Relaxed structures from a DFT study of the etch step (*F)3(*O)2(*OH)HfF → the surface without it + HfF4(g) (HfF4 leaving; once the site has reacted with 4 HF) on bare amorphous HfO2

They can include metastable forms and reference structures, such as a clean host or a free molecule. Learned potentials proposed many of the starting structures, and made any amorphous part.

A slab (F2H8Hf28O59), relaxed in r2SCAN+rVV10 with the first 49 atoms held:
97
Lattice="11.0452 0 0 -0.3012 10.8186 0 0 0 25" pbc="T T F"
H 3.936 6.808 6
O 4.147 7.473 6.655
H 0.503 1.544 7.021
H 2.618 3.776 7.005
O 1.034 0.885 7.479
O 1.971 3.436 7.627
H 6.892 8.544 7.691
O 1.544 9.102 7.87
O 9.528 8.735 8.066
Hf 3.057 7.979 8.209
H 4.377 10.627 8.22
O 2.018 6.307 8.3
O 4.565 9.685 8.312
O 6.901 8.257 8.61
Hf -0.088 9.996 8.559
O 10.165 4.413 8.75
Hf 2.333 1.742 8.914
O 4.261 1.958 8.916
Hf 1.026 4.792 8.981
H 6.879 6.044 8.958
O 9.872 0.572 9.287
O 6.962 5.309 9.578
O 7.571 2.533 9.751
Hf 8.725 8.243 9.782
O 1.72 0.124 9.932
Hf 5.617 9.168 10.042
O 1.548 3.061 10.13
Hf 8.717 4.309 10.109
O 3.958 7.954 10.117
Hf 5.618 2.347 10.356
O 9.403 6.454 10.389
O 10.53 9.066 10.431
O 5.564 0.263 10.567
Hf 8.797 1.012 10.78
O 7.66 9.826 10.836
O 0.983 5.385 10.872
O 5.046 4.194 10.951
O 6.887 7.56 10.973
O 9.74 2.813 11.216
Hf 6.206 5.764 11.69
O 1.466 8.172 11.661
Hf 0.733 10.249 11.7
Hf -0.152 6.857 11.828
Hf 0.517 3.438 11.92
O 7.726 4.499 11.956
O 4.279 2.079 12.061
O 6.846 1.814 12.203
Hf 3.387 7.977 12.179
O 5.192 9.052 12.168
O 9.909 0.17 12.291
O 0.954 1.479 12.347
O 4.167 6.126 12.315
O 2.808 10.205 12.547
Hf 5.141 0.281 12.629
O 10.322 5.039 12.608
Hf 7.397 8.719 12.735
Hf 3.983 3.956 12.774
O 9.402 8.076 12.829
O 2.044 4.029 13.164
O 6.774 6.891 13.411
Hf 7.492 3.133 13.615
O 5.772 4.426 13.645
O 6.686 10.443 13.564
O 0.458 9.898 13.696
O 0.467 6.872 13.919
Hf 10.732 1.038 14.001
O -0.084 3.111 14.246
O 3.079 8.141 14.237
O 8.726 1.651 14.393
O 4.493 0.17 14.539
Hf 10.418 5.161 14.593
O 3.845 2.824 14.738
O 8.403 4.732 14.68
Hf 10.296 8.55 14.79
Hf 2.266 10.089 14.756
O 7.94 8.667 14.936
O 1.529 1.152 15.02
O 3.532 5.33 15.136
Hf 1.895 3.182 15.163
Hf 7.622 6.57 15.187
Hf 7.68 10.751 15.248
O 6.353 2.606 15.255
O 9.701 10.449 15.424
Hf 2.122 6.793 15.47
Hf 5.146 4.363 15.692
O 9.605 6.79 15.671
O 0.99 5.019 15.759
O 1.047 8.66 15.808
Hf 5.015 1.265 16.111
O 6.282 5.838 16.349
O 6.608 0.233 16.595
O 3.094 10.799 16.693
F 2.196 2.958 17.105
F 2.768 7.048 17.249
O 4.756 3.032 17.306
H 2.515 10.795 17.46
H 3.841 3.119 17.641

A slab (F2H8Hf28O59), relaxed in r2SCAN+rVV10 with the first 49 atoms held:
97
Lattice="11.0452 0 0 -0.3012 10.8186 0 0 0 25" pbc="T T F"
H 3.936 6.808 6
O 4.147 7.473 6.655
H 0.503 1.544 7.021
H 2.618 3.776 7.005
O 1.034 0.885 7.479
O 1.971 3.436 7.627
H 6.892 8.544 7.691
O 1.544 9.102 7.87
O 9.528 8.735 8.066
Hf 3.057 7.979 8.209
H 4.377 10.627 8.22
O 2.018 6.307 8.3
O 4.565 9.685 8.312
O 6.901 8.257 8.61
Hf -0.088 9.996 8.559
O 10.165 4.413 8.75
Hf 2.333 1.742 8.914
O 4.261 1.958 8.916
Hf 1.026 4.792 8.981
H 6.879 6.044 8.958
O 9.872 0.572 9.287
O 6.962 5.309 9.578
O 7.571 2.533 9.751
Hf 8.725 8.243 9.782
O 1.72 0.124 9.932
Hf 5.617 9.168 10.042
O 1.548 3.061 10.13
Hf 8.717 4.309 10.109
O 3.958 7.954 10.117
Hf 5.618 2.347 10.356
O 9.403 6.454 10.389
O 10.53 9.066 10.431
O 5.564 0.263 10.567
Hf 8.797 1.012 10.78
O 7.66 9.826 10.836
O 0.983 5.385 10.872
O 5.046 4.194 10.951
O 6.887 7.56 10.973
O 9.74 2.813 11.216
Hf 6.206 5.764 11.69
O 1.466 8.172 11.661
Hf 0.733 10.249 11.7
Hf -0.152 6.857 11.828
Hf 0.517 3.438 11.92
O 7.726 4.499 11.956
O 4.279 2.079 12.061
O 6.846 1.814 12.203
Hf 3.387 7.977 12.179
O 5.192 9.052 12.168
O 9.913 0.161 12.306
O 0.939 1.487 12.357
O 4.167 6.137 12.36
O 2.83 10.218 12.487
Hf 5.12 0.278 12.613
O 10.317 5.041 12.624
Hf 7.381 8.708 12.743
Hf 3.936 3.927 12.791
O 9.407 8.054 12.83
O 1.994 4.1 13.181
O 6.728 6.886 13.439
O 6.674 10.417 13.581
Hf 7.401 3.087 13.671
O 5.721 4.387 13.705
O 0.47 9.86 13.733
O 0.505 6.868 13.877
Hf 10.751 1.024 14.02
O 3.067 8.212 14.216
O 8.73 1.638 14.404
O -0.074 3.096 14.366
O 4.477 0.337 14.494
H 4.36 6.352 14.464
Hf 10.408 5.087 14.589
O 3.724 3.017 14.741
O 8.41 4.667 14.673
Hf 10.236 8.555 14.772
O 7.974 8.634 14.919
Hf 2.342 10.199 14.855
O 1.581 1.141 14.981
O 3.83 5.839 15.091
Hf 7.597 6.466 15.192
Hf 7.695 10.729 15.249
O 6.278 2.482 15.294
Hf 1.959 6.892 15.272
Hf 1.831 3.165 15.416
O 9.709 10.429 15.44
O 9.597 6.74 15.616
O 1.049 5.115 15.738
Hf 5.062 4.152 15.86
O 1.02 8.511 15.907
Hf 5.023 0.913 16.328
O 6.32 5.646 16.366
O 3.166 10.586 16.655
O 6.371 10.763 16.669
F 3.243 4.294 16.866
F 1.255 2.64 17.174
O 4.959 2.663 17.466
H 4.214 2.872 18.044

A slab (F2H8Hf28O59), relaxed in r2SCAN+rVV10 with the first 49 atoms held:
97
Lattice="11.0452 0 0 -0.3012 10.8186 0 0 0 25" pbc="T T F"
H 3.936 6.808 6
O 4.147 7.473 6.655
H 0.503 1.544 7.021
H 2.618 3.776 7.005
O 1.034 0.885 7.479
O 1.971 3.436 7.627
H 6.892 8.544 7.691
O 1.544 9.102 7.87
O 9.528 8.735 8.066
Hf 3.057 7.979 8.209
H 4.377 10.627 8.22
O 2.018 6.307 8.3
O 4.565 9.685 8.312
O 6.901 8.257 8.61
Hf -0.088 9.996 8.559
O 10.165 4.413 8.75
Hf 2.333 1.742 8.914
O 4.261 1.958 8.916
Hf 1.026 4.792 8.981
H 6.879 6.044 8.958
O 9.872 0.572 9.287
O 6.962 5.309 9.578
O 7.571 2.533 9.751
Hf 8.725 8.243 9.782
O 1.72 0.124 9.932
Hf 5.617 9.168 10.042
O 1.548 3.061 10.13
Hf 8.717 4.309 10.109
O 3.958 7.954 10.117
Hf 5.618 2.347 10.356
O 9.403 6.454 10.389
O 10.53 9.066 10.431
O 5.564 0.263 10.567
Hf 8.797 1.012 10.78
O 7.66 9.826 10.836
O 0.983 5.385 10.872
O 5.046 4.194 10.951
O 6.887 7.56 10.973
O 9.74 2.813 11.216
Hf 6.206 5.764 11.69
O 1.466 8.172 11.661
Hf 0.733 10.249 11.7
Hf -0.152 6.857 11.828
Hf 0.517 3.438 11.92
O 7.726 4.499 11.956
O 4.279 2.079 12.061
O 6.846 1.814 12.203
Hf 3.387 7.977 12.179
O 5.192 9.052 12.168
O 9.94 0.168 12.272
O 0.961 1.488 12.326
O 4.183 6.115 12.376
O 2.797 10.231 12.523
Hf 5.153 0.297 12.648
O 10.306 5.044 12.609
Hf 3.98 3.917 12.821
O 9.396 8.08 12.824
Hf 7.378 8.698 12.753
O 2.058 4.067 13.205
O 6.763 6.852 13.421
O 6.696 10.439 13.524
Hf 7.451 3.108 13.62
O 0.432 9.859 13.715
O 5.722 4.345 13.88
O 0.447 6.882 13.883
Hf 10.763 1.051 13.986
O 2.989 8.199 14.176
O 8.836 1.747 14.299
O -0.035 3.13 14.259
O 4.46 0.108 14.553
Hf 10.383 5.104 14.585
O 8.39 4.683 14.714
Hf 2.255 10.14 14.74
O 3.814 2.979 14.832
Hf 10.152 8.591 14.764
O 1.607 1.138 14.931
O 7.926 8.669 14.907
O 6.462 1.935 14.995
Hf 7.901 0.111 15.2
Hf 7.576 6.513 15.214
Hf 1.927 6.906 15.3
Hf 1.821 3.168 15.402
O 9.622 10.492 15.383
O 3.648 5.93 15.496
O 9.576 6.783 15.629
O 0.996 5.106 15.738
Hf 4.852 4.497 15.902
O 1.028 8.616 15.9
Hf 5.111 1.09 16.19
O 6.332 5.737 16.447
O 3.045 10.788 16.728
O 6.291 10.766 16.682
F 0.852 2.575 16.98
F 3.076 3.947 17.004
O 5.291 2.858 17.334
H 2.696 0.053 17.432
H 4.715 2.987 18.096

A slab (F3H9Hf28O59), relaxed in r2SCAN+rVV10 with the first 49 atoms held:
99
Lattice="11.0452 0 0 -0.3012 10.8186 0 0 0 25" pbc="T T F"
H 3.936 6.808 6
O 4.147 7.473 6.655
H 0.503 1.544 7.021
H 2.618 3.776 7.005
O 1.034 0.885 7.479
O 1.971 3.436 7.627
H 6.892 8.544 7.691
O 1.544 9.102 7.87
O 9.528 8.735 8.066
Hf 3.057 7.979 8.209
H 4.377 10.627 8.22
O 2.018 6.307 8.3
O 4.565 9.685 8.312
O 6.901 8.257 8.61
Hf -0.088 9.996 8.559
O 10.165 4.413 8.75
Hf 2.333 1.742 8.914
O 4.261 1.958 8.916
Hf 1.026 4.792 8.981
H 6.879 6.044 8.958
O 9.872 0.572 9.287
O 6.962 5.309 9.578
O 7.571 2.533 9.751
Hf 8.725 8.243 9.782
O 1.72 0.124 9.932
Hf 5.617 9.168 10.042
O 1.548 3.061 10.13
Hf 8.717 4.309 10.109
O 3.958 7.954 10.117
Hf 5.618 2.347 10.356
O 9.403 6.454 10.389
O 10.53 9.066 10.431
O 5.564 0.263 10.567
Hf 8.797 1.012 10.78
O 7.66 9.826 10.836
O 0.983 5.385 10.872
O 5.046 4.194 10.951
O 6.887 7.56 10.973
O 9.74 2.813 11.216
Hf 6.206 5.764 11.69
O 1.466 8.172 11.661
Hf 0.733 10.249 11.7
Hf -0.152 6.857 11.828
Hf 0.517 3.438 11.92
O 7.726 4.499 11.956
O 4.279 2.079 12.061
O 6.846 1.814 12.203
Hf 3.387 7.977 12.179
O 5.192 9.052 12.168
O 9.958 0.178 12.272
O 0.987 1.491 12.397
O 4.216 6.141 12.415
O 2.808 10.198 12.527
Hf 5.17 0.314 12.643
O 10.329 5.022 12.658
Hf 3.942 3.92 12.825
O 9.404 8.066 12.828
Hf 7.382 8.703 12.762
O 2.05 4.178 13.01
O 6.762 6.862 13.427
Hf 7.452 3.106 13.628
O 6.667 10.427 13.572
O 0.435 9.858 13.724
O 5.758 4.36 13.876
O 0.496 6.859 13.886
Hf 10.789 1.054 14.035
O 3.013 8.179 14.19
O 8.856 1.768 14.299
O 4.36 0.359 14.497
O 0.094 3.093 14.458
Hf 10.481 5.043 14.626
O 8.465 4.655 14.716
Hf 2.289 10.131 14.707
O 3.73 3.165 14.838
H 4.375 6.698 14.827
Hf 10.148 8.603 14.776
O 7.949 8.639 14.909
O 6.441 1.963 15.031
O 1.56 1.06 15.139
Hf 7.871 0.163 15.234
Hf 7.664 6.5 15.181
Hf 1.889 6.932 15.319
O 3.844 6.091 15.362
O 9.594 10.495 15.392
O 9.654 6.758 15.631
Hf 1.862 3.019 15.803
O 1.165 5.088 15.76
Hf 5.006 4.422 15.901
O 0.972 8.583 15.907
Hf 5.012 1.074 16.253
O 6.366 5.801 16.401
O 3.34 10.132 16.562
O 6.267 10.785 16.697
F 3.202 1.802 17.065
F 3.312 4.34 17.07
O 5.516 2.924 17.292
F 0.751 2.822 17.356
H 2.791 10.088 17.352
H 4.954 3.041 18.069

A slab (F4H10Hf28O59), relaxed in r2SCAN+rVV10 with the first 49 atoms held:
101
Lattice="11.0452 0 0 -0.3012 10.8186 0 0 0 25" pbc="T T F"
H 3.936 6.808 6
O 4.147 7.473 6.655
H 0.503 1.544 7.021
H 2.618 3.776 7.005
O 1.034 0.885 7.479
O 1.971 3.436 7.627
H 6.892 8.544 7.691
O 1.544 9.102 7.87
O 9.528 8.735 8.066
Hf 3.057 7.979 8.209
H 4.377 10.627 8.22
O 2.018 6.307 8.3
O 4.565 9.685 8.312
O 6.901 8.257 8.61
Hf -0.088 9.996 8.559
O 10.165 4.413 8.75
Hf 2.333 1.742 8.914
O 4.261 1.958 8.916
Hf 1.026 4.792 8.981
H 6.879 6.044 8.958
O 9.872 0.572 9.287
O 6.962 5.309 9.578
O 7.571 2.533 9.751
Hf 8.725 8.243 9.782
O 1.72 0.124 9.932
Hf 5.617 9.168 10.042
O 1.548 3.061 10.13
Hf 8.717 4.309 10.109
O 3.958 7.954 10.117
Hf 5.618 2.347 10.356
O 9.403 6.454 10.389
O 10.53 9.066 10.431
O 5.564 0.263 10.567
Hf 8.797 1.012 10.78
O 7.66 9.826 10.836
O 0.983 5.385 10.872
O 5.046 4.194 10.951
O 6.887 7.56 10.973
O 9.74 2.813 11.216
Hf 6.206 5.764 11.69
O 1.466 8.172 11.661
Hf 0.733 10.249 11.7
Hf -0.152 6.857 11.828
Hf 0.517 3.438 11.92
O 7.726 4.499 11.956
O 4.279 2.079 12.061
O 6.846 1.814 12.203
Hf 3.387 7.977 12.179
O 5.192 9.052 12.168
O 9.889 0.17 12.292
O 0.929 1.468 12.308
O 4.163 6.121 12.365
O 10.297 5.06 12.608
O 2.778 10.199 12.564
Hf 5.202 0.327 12.684
Hf 7.372 8.693 12.749
Hf 4.022 3.95 12.773
O 9.368 8.073 12.816
O 2.082 3.942 13.251
O 6.708 6.857 13.436
O 6.716 10.43 13.512
Hf 7.412 3.146 13.604
O 5.748 4.313 13.636
O 0.4 9.856 13.704
O 0.395 6.906 13.918
Hf 10.701 1.04 13.981
O 10.952 3.142 14.157
O 3.027 8.119 14.229
O 8.802 1.762 14.385
H 4.29 6 14.502
O 4.457 0.062 14.574
Hf 10.335 5.139 14.584
Hf 2.238 10.126 14.728
O 6.361 1.844 14.803
F 3.78 2.728 14.847
O 8.324 4.71 14.768
Hf 10.126 8.583 14.761
O 1.572 1.128 14.905
O 7.874 8.648 14.92
O 3.655 5.559 15.088
Hf 7.848 0.144 15.213
Hf 7.508 6.545 15.234
Hf 1.722 3.147 15.289
Hf 1.927 6.917 15.408
O 9.571 10.479 15.371
O 0.985 5.098 15.68
O 9.52 6.791 15.651
O 0.987 8.644 15.874
Hf 5.047 1.235 16.142
O 6.136 6.035 16.514
O 3.313 0.07 16.704
O 6.561 0.176 16.742
F 0.484 2.65 16.723
F 2.907 3.731 16.949
Hf 4.487 5.12 17.054
O 5.355 3.137 17.178
O 3.001 6.689 17.225
H 2.676 0.174 17.418
H 6.243 3.16 17.555
H 2.793 7.01 18.106
F 4.575 5.376 18.947

A slab (F4H10Hf28O59), relaxed in r2SCAN+rVV10 with the first 49 atoms held:
101
Lattice="11.0452 0 0 -0.3012 10.8186 0 0 0 25" pbc="T T F"
H 3.936 6.808 6
O 4.147 7.473 6.655
H 0.503 1.544 7.021
H 2.618 3.776 7.005
O 1.034 0.885 7.479
O 1.971 3.436 7.627
H 6.892 8.544 7.691
O 1.544 9.102 7.87
O 9.528 8.735 8.066
Hf 3.057 7.979 8.209
H 4.377 10.627 8.22
O 2.018 6.307 8.3
O 4.565 9.685 8.312
O 6.901 8.257 8.61
Hf -0.088 9.996 8.559
O 10.165 4.413 8.75
Hf 2.333 1.742 8.914
O 4.261 1.958 8.916
Hf 1.026 4.792 8.981
H 6.879 6.044 8.958
O 9.872 0.572 9.287
O 6.962 5.309 9.578
O 7.571 2.533 9.751
Hf 8.725 8.243 9.782
O 1.72 0.124 9.932
Hf 5.617 9.168 10.042
O 1.548 3.061 10.13
Hf 8.717 4.309 10.109
O 3.958 7.954 10.117
Hf 5.618 2.347 10.356
O 9.403 6.454 10.389
O 10.53 9.066 10.431
O 5.564 0.263 10.567
Hf 8.797 1.012 10.78
O 7.66 9.826 10.836
O 0.983 5.385 10.872
O 5.046 4.194 10.951
O 6.887 7.56 10.973
O 9.74 2.813 11.216
Hf 6.206 5.764 11.69
O 1.466 8.172 11.661
Hf 0.733 10.249 11.7
Hf -0.152 6.857 11.828
Hf 0.517 3.438 11.92
O 7.726 4.499 11.956
O 4.279 2.079 12.061
O 6.846 1.814 12.203
Hf 3.387 7.977 12.179
O 5.192 9.052 12.168
O 9.938 0.168 12.303
O 1.05 1.406 12.371
O 4.223 6.164 12.363
Hf 5.153 0.295 12.642
O 2.861 10.203 12.589
Hf 3.914 3.99 12.729
O 10.32 5.107 12.679
O 9.429 8.086 12.846
Hf 7.394 8.701 12.752
O 2.054 4.277 12.909
O 6.787 6.867 13.432
Hf 7.445 3.091 13.638
O 6.631 10.386 13.649
O 5.729 4.374 13.733
O 0.507 9.853 13.745
O 10.93 3.047 13.893
O 0.565 6.858 13.902
Hf 10.795 1.055 14.019
O 3.113 8.196 14.209
O 8.714 1.607 14.423
O 4.345 0.556 14.544
H 3.662 2.148 14.525
H 4.441 6.382 14.515
O 8.464 4.606 14.686
Hf 10.527 4.882 14.668
Hf 2.313 10.142 14.743
O 3.514 3.082 14.8
Hf 10.267 8.508 14.781
O 8.012 8.595 14.938
O 3.895 5.84 15.103
O 6.184 2.421 15.181
Hf 7.711 6.428 15.163
Hf 2.005 6.857 15.248
O 1.501 1.13 15.27
Hf 7.747 10.705 15.279
O 9.742 10.394 15.437
O 9.691 6.678 15.619
O 1.306 5.001 15.703
Hf 5.15 4.228 15.838
O 1.098 8.526 15.904
Hf 1.755 2.999 16.283
F 10.705 3.286 16.264
Hf 5.126 1.057 16.37
O 6.392 5.674 16.352
O 3.5 10.073 16.536
O 6.745 0.045 16.722
F 3.422 4.277 17.024
F 3.278 1.685 17.124
H 3.035 9.863 17.352
O 5.484 2.859 17.467
F 1.36 2.935 18.139
H 4.851 3.033 18.175

A slab (F4H10Hf28O59), relaxed in r2SCAN+rVV10 with the first 49 atoms held:
101
Lattice="11.0452 0 0 -0.3012 10.8186 0 0 0 27.5" pbc="T T F"
H 3.936 6.808 6
O 4.147 7.473 6.655
H 0.503 1.544 7.021
H 2.618 3.776 7.005
O 1.034 0.885 7.479
O 1.971 3.436 7.627
H 6.892 8.544 7.691
O 1.544 9.102 7.869
O 9.528 8.735 8.066
Hf 3.057 7.979 8.209
H 4.377 10.627 8.22
O 2.018 6.307 8.3
O 4.565 9.685 8.312
O 6.901 8.257 8.61
Hf -0.088 9.996 8.559
O 10.165 4.413 8.75
Hf 2.333 1.742 8.914
O 4.261 1.958 8.916
Hf 1.026 4.792 8.981
H 6.879 6.044 8.958
O 9.872 0.572 9.287
O 6.962 5.309 9.578
O 7.571 2.533 9.751
Hf 8.725 8.243 9.782
O 1.72 0.124 9.932
Hf 5.617 9.168 10.042
O 1.548 3.061 10.13
Hf 8.717 4.309 10.109
O 3.958 7.954 10.117
Hf 5.618 2.347 10.356
O 9.403 6.454 10.389
O 10.53 9.066 10.431
O 5.564 0.263 10.567
Hf 8.797 1.012 10.78
O 7.66 9.826 10.836
O 0.983 5.385 10.872
O 5.046 4.194 10.951
O 6.887 7.56 10.973
O 9.74 2.813 11.215
Hf 6.206 5.764 11.69
O 1.466 8.172 11.661
Hf 0.733 10.249 11.7
Hf -0.152 6.857 11.828
Hf 0.517 3.438 11.92
O 7.726 4.499 11.956
O 4.279 2.079 12.061
O 6.846 1.814 12.203
Hf 3.387 7.977 12.179
O 5.192 9.052 12.168
O 9.937 0.168 12.304
O 1.049 1.406 12.371
O 4.223 6.164 12.363
Hf 5.154 0.295 12.642
O 2.861 10.203 12.589
Hf 3.914 3.99 12.728
O 10.32 5.107 12.679
O 9.43 8.086 12.846
Hf 7.395 8.701 12.752
O 2.054 4.276 12.909
O 6.787 6.867 13.432
Hf 7.445 3.091 13.638
O 6.631 10.386 13.649
O 5.729 4.374 13.733
O 0.507 9.853 13.745
O 10.929 3.047 13.893
O 0.565 6.857 13.901
Hf 10.795 1.055 14.019
O 3.113 8.196 14.21
O 8.714 1.607 14.423
O 4.345 0.557 14.544
H 3.662 2.148 14.525
H 4.44 6.383 14.515
O 8.464 4.606 14.686
Hf 10.527 4.882 14.669
Hf 2.314 10.143 14.742
O 3.514 3.083 14.8
Hf 10.268 8.508 14.781
O 8.012 8.596 14.937
O 3.895 5.84 15.104
O 6.184 2.422 15.18
Hf 7.711 6.429 15.163
Hf 2.005 6.857 15.249
O 1.501 1.13 15.27
Hf 7.747 10.705 15.279
O 9.742 10.393 15.437
O 9.691 6.678 15.618
O 1.306 5 15.702
Hf 5.15 4.228 15.838
O 1.097 8.525 15.904
Hf 1.755 2.999 16.283
F 10.704 3.287 16.264
Hf 5.125 1.057 16.37
O 6.392 5.675 16.352
O 3.501 10.073 16.536
O 6.745 0.046 16.722
F 3.422 4.277 17.024
F 3.278 1.685 17.124
H 3.035 9.864 17.351
O 5.483 2.859 17.467
F 1.359 2.935 18.139
H 4.85 3.033 18.175

A slab (H10Hf27O59), relaxed in r2SCAN+rVV10 with the first 49 atoms held:
96
Lattice="11.0452 0 0 -0.3012 10.8186 0 0 0 27.5" pbc="T T F"
H 3.936 6.808 6
O 4.147 7.473 6.655
H 0.503 1.544 7.021
H 2.618 3.776 7.005
O 1.034 0.885 7.479
O 1.971 3.436 7.627
H 6.892 8.544 7.691
O 1.544 9.102 7.869
O 9.528 8.735 8.066
Hf 3.057 7.979 8.209
H 4.377 10.627 8.22
O 2.018 6.307 8.3
O 4.565 9.685 8.312
O 6.901 8.257 8.61
Hf -0.088 9.996 8.559
O 10.165 4.413 8.75
Hf 2.333 1.742 8.914
O 4.261 1.958 8.916
Hf 1.026 4.792 8.981
H 6.879 6.044 8.958
O 9.872 0.572 9.287
O 6.962 5.309 9.578
O 7.571 2.533 9.751
Hf 8.725 8.243 9.782
O 1.72 0.124 9.932
Hf 5.617 9.168 10.042
O 1.548 3.061 10.13
Hf 8.717 4.309 10.109
O 3.958 7.954 10.117
Hf 5.618 2.347 10.356
O 9.403 6.454 10.389
O 10.53 9.066 10.431
O 5.564 0.263 10.567
Hf 8.797 1.012 10.78
O 7.66 9.826 10.836
O 0.983 5.385 10.872
O 5.046 4.194 10.951
O 6.887 7.56 10.973
O 9.74 2.813 11.215
Hf 6.206 5.764 11.69
O 1.466 8.172 11.661
Hf 0.733 10.249 11.7
Hf -0.152 6.857 11.828
Hf 0.517 3.438 11.92
O 7.726 4.499 11.956
O 4.279 2.079 12.061
O 6.846 1.814 12.203
Hf 3.387 7.977 12.179
O 5.192 9.052 12.168
O 9.95 0.191 12.306
O 1.044 1.447 12.372
O 4.204 6.133 12.364
Hf 5.136 0.283 12.625
O 10.309 5.092 12.609
O 2.855 10.206 12.584
Hf 3.881 3.98 12.694
Hf 7.387 8.709 12.733
O 9.397 8.073 12.829
O 2.02 4.288 12.942
O 6.796 6.867 13.412
Hf 7.497 3.117 13.617
O 6.658 10.414 13.605
O 5.728 4.4 13.717
O 0.499 9.767 13.686
O 0.523 6.879 13.883
O 10.876 3.091 14.039
Hf 10.878 1.09 14.051
O 3.131 8.108 14.222
O 8.69 1.643 14.445
O 4.468 0.382 14.569
Hf 10.57 5.011 14.598
O 8.477 4.643 14.691
Hf 10.247 8.537 14.746
O 3.564 3.424 14.786
Hf 2.276 10.152 14.753
O 7.987 8.625 14.919
H 2.61 3.449 14.962
O 1.533 0.918 15.143
Hf 7.719 6.474 15.14
Hf 7.747 10.73 15.239
O 6.248 2.558 15.325
Hf 1.956 6.884 15.341
O 9.731 10.416 15.425
O 9.66 6.742 15.624
Hf 5.178 4.309 15.714
O 1.079 5.179 15.826
O 1.078 8.567 15.925
O 3.786 5.964 16.055
Hf 5.104 1.107 16.26
H 4.455 6.634 16.257
O 6.394 5.75 16.36
O 6.711 0.134 16.679
O 3.258 10.565 16.784
O 4.639 2.919 17.314
H 2.664 10.444 17.528
H 3.8 3.079 17.759
